Relaxed point defects in Al2GeSe (Pna21)

Each is one defect in a periodic cell, named by the atoms that it adds and removes. Nearby atoms may have rearranged, and its site needn't be the most stable one. Unless it was free, the lattice is the bulk crystal's, which may come from another functional.

Cd in place of one Al atom (Al23CdGe12Se12, charge -1), relaxed in r2SCAN:
48
Lattice="-7.0425 0 6.6717 0 -8.0706 6.6717 7.0425 8.0706 6.6717" pbc="T T T"
Cd 0.58 0.873 2.388
Ge -0.715 -1.07 3.396
Al -0.596 -0.95 5.799
Al 2.963 4.972 5.766
Al -0.601 -5.125 5.862
Al -4.125 1.126 5.861
Al 2.936 1.118 5.888
Al -0.615 2.958 5.867
Ge 0.634 0.996 6.639
Se 0.562 -3.035 6.699
Se -2.985 -0.997 6.699
Ge 4.16 3.062 6.687
Al -2.957 -4.921 9.114
Al 0.592 0.945 9.088
Al -2.918 3.076 9.141
Al 4.09 3.121 9.121
Al -6.488 -2.925 9.242
Al 0.609 -2.95 9.248
Al 4.116 -1.119 9.204
Al 0.578 5.123 9.203
Al 4.097 6.94 9.226
Al -2.881 -1.108 9.262
Se -4.051 -7.049 9.972
Ge 2.903 -3.066 10.001
Ge -4.194 -3.026 10.006
Ge -0.577 -0.977 9.991
Se 2.987 1.014 10.007
Se -0.529 3.028 10.016
Se 6.479 3.011 9.982
Ge 2.845 5.02 10.004
Se -0.637 -4.918 10.057
Se -3.87 1.015 10.084
Al -4.099 -3.126 12.445
Al -0.573 -0.922 12.434
Al 2.949 4.989 12.445
Al -0.584 7.143 12.397
Al 2.914 1.13 12.569
Al -0.595 2.955 12.574
Ge -6.409 -7.078 13.186
Se 0.565 -3.014 13.336
Se -2.966 -1.017 13.333
Se 4.076 -1.003 13.329
Ge 0.628 0.992 13.344
Ge 4.161 3.075 13.337
Se 0.553 5.068 13.346
Ge -2.882 -5.025 13.371
Al 0.586 0.924 15.792
Ge -0.642 -1 16.635

Cd in place of one Al atom (Al23CdGe12Se12, charge +1), relaxed in r2SCAN:
48
Lattice="-7.0425 0 6.6717 0 -8.0706 6.6717 7.0425 8.0706 6.6717" pbc="T T T"
Cd 0.404 0.907 2.477
Ge -1.147 -1.502 3.429
Al 2.949 4.935 5.731
Al -0.673 -1.022 5.833
Al 2.963 1.104 5.883
Al -0.637 2.934 5.896
Al -0.634 -5.174 5.95
Al -4.145 1.11 6.014
Ge 0.631 0.941 6.545
Se 0.525 -3.072 6.706
Ge 4.192 3.063 6.653
Se -2.996 -0.987 6.773
Al 0.592 0.898 9.024
Al 3.915 7.294 8.972
Al -3.073 -4.829 9.126
Al 4.188 3.108 9.081
Al -6.541 -3.037 9.151
Al 0.586 -2.963 9.247
Al 4.136 -1.131 9.176
Al -2.886 3.124 9.152
Al 0.751 5.198 9.18
Al -2.897 -1.053 9.323
Se 3.005 1.041 9.939
Ge 2.889 -3.045 9.984
Ge -4.292 -2.91 10.04
Ge -0.584 -0.985 10.01
Se 6.519 2.947 10.045
Se -0.394 3.06 9.964
Se -4.155 -6.941 10.055
Se -0.746 -4.896 10.09
Se -3.925 1.053 10.078
Ge 3.184 5.149 10.06
Al -0.563 -0.949 12.446
Al -0.591 7.076 12.369
Al -4.134 -3.116 12.47
Al 2.863 1.164 12.471
Al -0.577 2.906 12.502
Al 2.989 5.021 12.51
Se 4.03 -0.965 13.214
Ge -6.467 -7.186 13.279
Se 0.601 -3.047 13.345
Se -2.954 -1.03 13.323
Ge 0.625 0.965 13.333
Se 0.563 5.025 13.299
Ge -2.902 -5.009 13.385
Ge 4.115 3.046 13.358
Al 0.56 0.924 15.77
Ge -0.608 -1.023 16.62

Cd in place of one Al atom (Al23CdGe12Se12, atomic moments summing to 0.5 μB), relaxed in r2SCAN:
48
Lattice="-7.0425 0 6.6717 0 -8.0706 6.6717 7.0425 8.0706 6.6717" pbc="T T T"
Cd 0.578 0.917 2.442
Ge -0.8 -1.182 3.356
Al -0.577 -0.94 5.79
Al 2.944 4.954 5.761
Al -0.615 -5.134 5.909
Al -4.121 1.1 5.925
Al 2.963 1.12 5.9
Al -0.626 2.956 5.885
Ge 0.651 1.002 6.618
Se 0.557 -3.036 6.686
Se -2.956 -1.003 6.696
Ge 4.182 3.073 6.684
Al -2.982 -4.905 9.122
Al 0.603 0.933 9.071
Al -2.909 3.091 9.146
Al 4.119 3.126 9.117
Al 4.013 7.034 9.145
Al -6.453 -2.972 9.185
Al 0.61 -2.948 9.242
Al 4.115 -1.12 9.201
Al 0.603 5.128 9.198
Al -2.858 -1.093 9.262
Se -4.087 -7.021 10.011
Ge 2.9 -3.065 10
Ge -4.187 -2.991 10.007
Ge -0.565 -0.975 10.001
Se 2.996 1.028 9.987
Se -0.506 3.024 9.998
Se 6.502 3.006 10.02
Ge 2.895 5.045 10.009
Se -0.663 -4.916 10.07
Se -3.874 1.015 10.086
Al -4.102 -3.118 12.445
Al -0.572 -0.929 12.441
Al 2.971 4.993 12.448
Al -0.615 7.085 12.383
Al 2.894 1.14 12.535
Al -0.588 2.936 12.547
Ge -6.447 -7.151 13.214
Se 0.561 -3.023 13.341
Se -2.962 -1.022 13.333
Se 4.043 -0.994 13.299
Ge 0.626 0.984 13.342
Ge 4.143 3.061 13.349
Se 0.569 5.045 13.32
Ge -2.899 -5.024 13.376
Al 0.574 0.929 15.785
Ge -0.639 -1.002 16.627
